Relaxed structures: P-3m1 Ba3MgNb2O9(0001) on Pna21 CdP2(110)

4 cells of Ba3MgNb2O9(0001) on 2 of CdP2(110), with [01-10] along [001]; the film is strained by +3.6% and −2.0% in the plane and −0.2% along its normal. The learned potential PET-MAD placed the film on the substrate, for up to three pairs of terminations. DFT then relaxed up to 6 Å on each side of the interface, with the rest of the substrate held and the rest of the film rigid, and the same atoms of each slab alone.

The interface (36 Ba, 32 Cd, 12 Mg, 24 Nb, 108 O and 64 P atoms), relaxed in r2SCAN+rVV10:
276
Lattice="10.3401 0 0 0 11.2949 0 0 0 53.76" pbc="T T F"
P 3.221 9.581 7.425
P 8.391 9.581 7.425
P 0.976 3.794 7.49
P 6.146 3.794 7.49
Cd 5.105 5.993 7.466
Cd 10.275 5.993 7.466
P 4.309 2.544 7.699
P 9.479 2.544 7.699
Cd 4.967 0.154 7.949
Cd 10.137 0.154 7.949
P 4.224 8.005 8.5
P 9.394 8.005 8.5
P 1.794 10.247 9
P 6.965 10.247 9
P 1.817 4.218 9.485
P 6.987 4.218 9.485
P 3.459 2.763 9.681
P 8.629 2.763 9.681
P 0.753 8.547 9.823
P 5.923 8.547 9.823
Cd 2.494 6.636 9.923
Cd 7.664 6.636 9.923
Cd 2.604 0.572 10.799
Cd 7.775 0.572 10.799
Cd 0.042 3.711 11.305
Cd 5.212 3.711 11.305
P 3.357 6.992 12.328
P 8.527 6.992 12.328
Cd 0.003 8.829 12.265
Cd 5.173 8.829 12.265
P 0.772 1.453 12.388
P 5.942 1.453 12.388
P 4.375 11.218 12.589
P 9.545 11.218 12.589
P 4.375 5.267 13.146
P 9.545 5.267 13.146
P 1.79 7.653 13.723
P 6.96 7.653 13.723
P 1.79 1.702 14.281
P 6.96 1.702 14.281
P 3.357 0.171 14.482
P 8.527 0.171 14.482
P 0.772 5.928 14.541
P 5.942 5.928 14.541
Cd 2.588 4.091 14.604
Cd 7.758 4.091 14.604
Cd 2.588 9.221 15.555
Cd 7.758 9.221 15.555
Cd 0.003 1.115 16.059
Cd 5.173 1.115 16.059
Cd 0.003 6.245 17.009
Cd 5.173 6.245 17.009
P 3.357 4.408 17.073
P 8.527 4.408 17.073
P 0.772 10.164 17.132
P 5.942 10.164 17.132
P 4.375 8.634 17.333
P 9.545 8.634 17.333
P 4.375 2.683 17.891
P 9.545 2.683 17.891
P 1.79 5.069 18.467
P 6.96 5.069 18.467
P 1.79 10.413 19.025
P 6.96 10.413 19.025
P 3.357 8.882 19.226
P 8.527 8.882 19.226
Cd 2.588 1.507 19.348
Cd 7.758 1.507 19.348
P 0.772 3.344 19.285
P 5.942 3.344 19.285
Cd 2.598 6.629 20.314
Cd 7.799 6.623 20.276
Cd 0.034 9.753 20.785
Cd 5.173 9.793 20.766
Cd 5.104 3.645 21.732
P 8.552 1.892 21.771
Cd 0.14 3.63 21.833
P 5.977 7.562 21.824
P 3.22 1.88 21.871
P 9.618 6.021 21.997
P 0.854 7.568 21.967
P 4.386 6.058 22.084
P 4.301 0.116 22.515
P 9.554 0.127 22.522
P 6.894 2.396 23.164
P 1.814 2.529 23.476
Cd 7.627 10.132 23.601
Cd 2.479 10.095 23.692
P 6.936 7.744 23.764
P 8.55 6.267 23.866
P 5.866 0.672 23.96
P 1.724 7.686 23.961
P 0.637 0.761 24.082
P 3.641 6.509 24.061
Cd 7.453 4.21 24.867
Cd 3.825 4.425 25.472
Mg 9.36 1.605 26.021
Mg 9.333 7.274 26.045
O 6.007 4.421 26.646
O 8.474 3.199 26.692
Ba 5.603 7.382 26.802
O 8.494 8.794 26.864
O 3.106 0.229 27.028
O 8.356 0.275 26.967
Ba 5.671 1.532 26.98
O 3.216 3.017 26.991
Ba 0.652 4.455 27.002
O 3.127 8.632 27.019
Ba 0.748 10.088 26.966
O 5.952 10.065 27.045
O 0.646 1.692 27.097
O 3.153 5.816 27.141
O 8.351 5.939 27.055
O 0.648 7.238 27.052
Nb 7.567 10.091 27.905
Nb 2.359 1.608 27.958
Nb 7.533 4.493 27.99
Nb 2.337 7.288 27.976
O 6.675 3.013 29.126
O 9.186 4.401 29.178
O 6.606 5.783 29.181
O 6.744 8.623 29.23
Ba 4.098 10.091 29.177
O 9.337 10.1 29.241
O 1.514 0.228 29.284
O 6.697 0.209 29.278
O 4.108 1.626 29.269
Ba 9.263 1.606 29.345
O 1.499 3.088 29.279
Ba 4.089 4.446 29.266
O 1.428 5.851 29.304
O 4.117 7.284 29.285
O 1.515 8.68 29.291
Ba 9.261 7.291 29.353
Nb 5.819 1.597 30.518
Nb 0.702 4.447 30.535
Nb 5.803 7.298 30.508
Nb 0.663 10.097 30.522
O 4.997 0.238 31.559
O 10.176 0.189 31.561
Ba 2.409 1.624 31.603
O 7.463 1.626 31.567
O 5.005 3.012 31.561
O 10.167 3.062 31.559
O 2.293 4.449 31.567
Ba 7.58 4.447 31.603
O 10.176 5.836 31.561
O 4.997 5.886 31.559
Ba 2.409 7.271 31.603
O 7.463 7.273 31.567
O 5.005 8.66 31.561
O 10.167 8.709 31.559
O 2.293 10.097 31.567
Ba 7.58 10.095 31.603
Mg 9.283 1.624 32.788
Mg 4.113 4.448 32.788
Mg 9.283 7.272 32.788
Mg 4.113 10.095 32.788
O 3.225 0.239 34.015
O 8.396 0.187 34.014
O 0.76 1.623 34.012
Ba 5.819 1.625 33.971
O 3.226 3.011 34.014
O 8.396 3.062 34.015
Ba 0.649 4.448 33.971
O 5.93 4.446 34.012
O 8.396 5.834 34.014
O 3.225 5.886 34.015
O 0.76 7.27 34.012
Ba 5.819 7.272 33.971
O 3.226 8.658 34.014
O 8.396 8.71 34.015
Ba 0.649 10.096 33.971
O 5.93 10.094 34.012
Nb 2.393 1.623 35.049
Nb 7.563 4.447 35.049
Nb 2.393 7.271 35.049
Nb 7.563 10.095 35.049
O 1.529 0.211 36.315
O 6.7 0.213 36.319
O 4.112 1.624 36.312
Ba 9.285 1.624 36.315
O 1.53 3.037 36.319
O 6.699 3.035 36.315
Ba 4.115 4.448 36.315
O 9.282 4.447 36.312
O 1.529 5.859 36.315
O 6.7 5.861 36.319
O 4.112 7.271 36.312
Ba 9.285 7.272 36.315
O 1.53 8.684 36.319
O 6.699 8.682 36.315
Ba 4.115 10.096 36.315
O 9.282 10.095 36.312
Nb 5.836 1.623 37.581
Nb 0.666 4.447 37.581
Nb 5.836 7.271 37.581
Nb 0.666 10.095 37.581
O 4.997 0.238 38.615
O 10.176 0.189 38.617
O 7.463 1.626 38.622
O 5.005 3.012 38.617
O 10.167 3.062 38.615
O 2.293 4.449 38.622
O 10.176 5.836 38.617
O 4.997 5.886 38.615
O 7.463 7.273 38.622
O 5.005 8.66 38.617
O 10.167 8.709 38.615
O 2.293 10.097 38.622
Ba 2.409 1.624 38.659
Ba 7.58 4.447 38.659
Ba 2.409 7.271 38.659
Ba 7.58 10.095 38.659
Mg 9.283 1.624 39.843
Mg 4.113 4.448 39.843
Mg 9.283 7.272 39.843
Mg 4.113 10.095 39.843
Ba 5.819 1.625 41.027
Ba 0.649 4.448 41.027
Ba 5.819 7.272 41.027
Ba 0.649 10.096 41.027
O 3.225 0.239 41.071
O 8.396 0.187 41.07
O 0.76 1.623 41.068
O 3.226 3.011 41.07
O 8.396 3.062 41.071
O 5.93 4.446 41.068
O 8.396 5.834 41.07
O 3.225 5.886 41.071
O 0.76 7.27 41.068
O 3.226 8.658 41.07
O 8.396 8.71 41.071
O 5.93 10.094 41.068
Nb 2.392 1.626 42.124
Nb 7.583 4.45 42.111
Nb 2.392 7.273 42.124
Nb 7.583 10.097 42.111
Ba 4.151 4.45 43.205
Ba 4.151 10.097 43.205
O 1.588 0.21 43.379
O 6.679 0.192 43.407
O 4.07 1.627 43.397
Ba 9.279 1.625 43.431
O 1.587 3.037 43.38
O 6.683 3.047 43.402
O 9.257 4.45 43.374
O 6.679 5.839 43.407
O 1.588 5.858 43.379
O 4.07 7.274 43.397
Ba 9.279 7.273 43.431
O 1.587 8.685 43.38
O 6.683 8.695 43.402
O 9.257 10.097 43.374
Nb 5.904 1.628 44.703
Nb 0.658 4.449 44.698
Nb 5.904 7.276 44.703
Nb 0.658 10.096 44.698
O 10.202 0.194 45.575
Ba 2.245 1.625 45.596
O 7.472 1.615 45.628
O 10.19 3.059 45.569
O 10.202 5.842 45.575
Ba 2.245 7.272 45.596
O 7.472 7.263 45.628
O 10.19 8.707 45.569
Ba 7.784 4.452 45.701
Ba 7.784 10.1 45.701
O 5.008 0.276 45.766
O 5.036 2.996 45.768
O 2.31 4.438 45.808
O 5.008 5.923 45.766
O 5.036 8.643 45.768
O 2.31 10.086 45.808
Mg 4.087 4.452 46.353
Mg 4.087 10.099 46.353

The strained slab of P-3m1 Ba3MgNb2O9(0001) alone (36 Ba, 12 Mg, 24 Nb and 108 O atoms), relaxed in r2SCAN+rVV10:
180
Lattice="10.3401 0 0 0 11.2949 0 0 0 33.6" pbc="T T F"
Mg 9.267 1.677 6.77
Mg 9.267 7.324 6.77
O 0.702 1.541 7.329
O 8.57 3.311 7.253
O 0.703 7.188 7.329
O 8.57 8.958 7.253
O 8.149 0.379 7.433
Ba 5.594 1.594 7.409
O 8.149 6.026 7.433
Ba 5.594 7.242 7.409
O 3.231 0.243 7.528
O 3.128 3.022 7.525
O 5.934 4.335 7.472
Ba 0.818 4.428 7.505
O 3.231 5.89 7.528
O 3.128 8.669 7.525
O 5.934 9.982 7.472
Ba 0.818 10.075 7.505
Nb 2.376 1.604 8.409
Nb 7.498 4.458 8.397
Nb 2.376 7.251 8.409
Nb 7.498 10.105 8.397
O 1.499 0.195 9.738
O 6.656 0.169 9.738
O 4.138 1.64 9.729
O 1.447 3.012 9.734
O 6.773 2.97 9.667
Ba 4.103 4.434 9.679
O 9.323 4.482 9.701
O 1.499 5.843 9.738
O 6.656 5.817 9.738
O 4.138 7.287 9.729
O 6.773 8.618 9.667
O 1.446 8.659 9.734
Ba 4.103 10.082 9.68
O 9.323 10.13 9.702
Ba 9.248 1.618 9.899
Ba 9.248 7.266 9.899
Nb 5.813 1.608 10.993
Nb 0.662 4.44 10.986
Nb 5.813 7.255 10.993
Nb 0.662 10.087 10.986
O 4.995 0.23 12.033
O 10.173 0.181 12.035
O 7.46 1.618 12.041
O 5.003 3.004 12.035
O 10.165 3.054 12.033
O 2.29 4.442 12.041
O 10.173 5.828 12.035
O 4.995 5.878 12.033
O 7.46 7.265 12.041
O 5.003 8.652 12.035
O 10.165 8.702 12.033
O 2.29 10.089 12.041
Ba 2.407 1.616 12.077
Ba 7.577 4.44 12.077
Ba 2.407 7.263 12.077
Ba 7.577 10.087 12.077
Mg 9.281 1.616 13.262
Mg 4.111 4.44 13.262
Mg 9.281 7.264 13.262
Mg 4.111 10.088 13.262
Ba 5.817 1.617 14.445
Ba 0.647 4.44 14.445
Ba 5.817 7.264 14.445
Ba 0.647 10.088 14.445
O 3.223 0.231 14.489
O 8.393 0.179 14.488
O 0.757 1.615 14.486
O 3.223 3.003 14.488
O 8.393 3.054 14.489
O 5.927 4.439 14.486
O 8.393 5.827 14.488
O 3.223 5.878 14.489
O 0.757 7.262 14.486
O 3.223 8.65 14.488
O 8.393 8.702 14.489
O 5.927 10.086 14.486
Nb 2.39 1.616 15.523
Nb 7.56 4.439 15.523
Nb 2.39 7.263 15.523
Nb 7.56 10.087 15.523
O 1.527 0.203 16.789
O 6.698 0.206 16.793
O 4.11 1.616 16.786
Ba 9.282 1.617 16.789
O 1.528 3.029 16.793
O 6.697 3.027 16.789
Ba 4.112 4.44 16.789
O 9.28 4.44 16.786
O 1.527 5.851 16.789
O 6.698 5.853 16.793
O 4.11 7.263 16.786
Ba 9.282 7.264 16.789
O 1.528 8.677 16.793
O 6.697 8.675 16.789
Ba 4.112 10.088 16.789
O 9.28 10.087 16.786
Nb 5.834 1.616 18.056
Nb 0.663 4.439 18.056
Nb 5.834 7.263 18.056
Nb 0.663 10.087 18.056
O 4.995 0.23 19.089
O 10.173 0.181 19.091
Ba 2.407 1.616 19.133
O 7.46 1.618 19.096
O 5.003 3.004 19.091
O 10.165 3.054 19.089
O 2.29 4.442 19.096
Ba 7.577 4.44 19.133
O 10.173 5.828 19.091
O 4.995 5.878 19.089
Ba 2.407 7.263 19.133
O 7.46 7.265 19.096
O 5.003 8.652 19.091
O 10.165 8.702 19.089
O 2.29 10.089 19.096
Ba 7.577 10.087 19.133
Mg 9.281 1.616 20.317
Mg 4.111 4.44 20.317
Mg 9.281 7.264 20.317
Mg 4.111 10.088 20.317
O 3.223 0.231 21.545
O 8.393 0.179 21.544
O 0.757 1.615 21.542
Ba 5.817 1.617 21.501
O 3.223 3.003 21.544
O 8.393 3.054 21.545
Ba 0.647 4.44 21.501
O 5.927 4.439 21.542
O 8.393 5.827 21.544
O 3.223 5.878 21.545
O 0.757 7.262 21.542
Ba 5.817 7.264 21.501
O 3.223 8.65 21.544
O 8.393 8.702 21.545
Ba 0.647 10.088 21.501
O 5.927 10.086 21.542
Nb 2.39 1.618 22.598
Nb 7.581 4.442 22.585
Nb 2.39 7.265 22.598
Nb 7.581 10.089 22.585
Ba 4.148 4.442 23.679
Ba 4.148 10.09 23.679
O 9.255 4.442 23.848
O 9.255 10.089 23.848
O 1.586 0.202 23.853
O 6.676 0.184 23.881
O 4.067 1.619 23.871
Ba 9.276 1.618 23.905
O 1.585 3.03 23.854
O 6.68 3.039 23.876
O 1.586 5.85 23.853
O 6.676 5.832 23.881
O 4.067 7.266 23.871
Ba 9.276 7.265 23.905
O 1.585 8.677 23.854
O 6.68 8.687 23.876
Nb 5.902 1.62 25.177
Nb 0.655 4.441 25.172
Nb 5.902 7.268 25.177
Nb 0.655 10.089 25.172
O 10.2 0.187 26.049
O 10.188 3.051 26.043
O 10.2 5.834 26.049
O 10.188 8.699 26.043
Ba 2.243 1.617 26.07
O 7.47 1.608 26.102
Ba 2.243 7.264 26.07
O 7.47 7.255 26.102
O 5.005 0.268 26.24
O 5.034 2.988 26.242
Ba 7.782 4.444 26.175
O 5.005 5.916 26.24
O 5.034 8.636 26.242
Ba 7.782 10.092 26.175
O 2.307 4.43 26.282
O 2.307 10.078 26.282
Mg 4.084 4.444 26.827
Mg 4.084 10.092 26.827
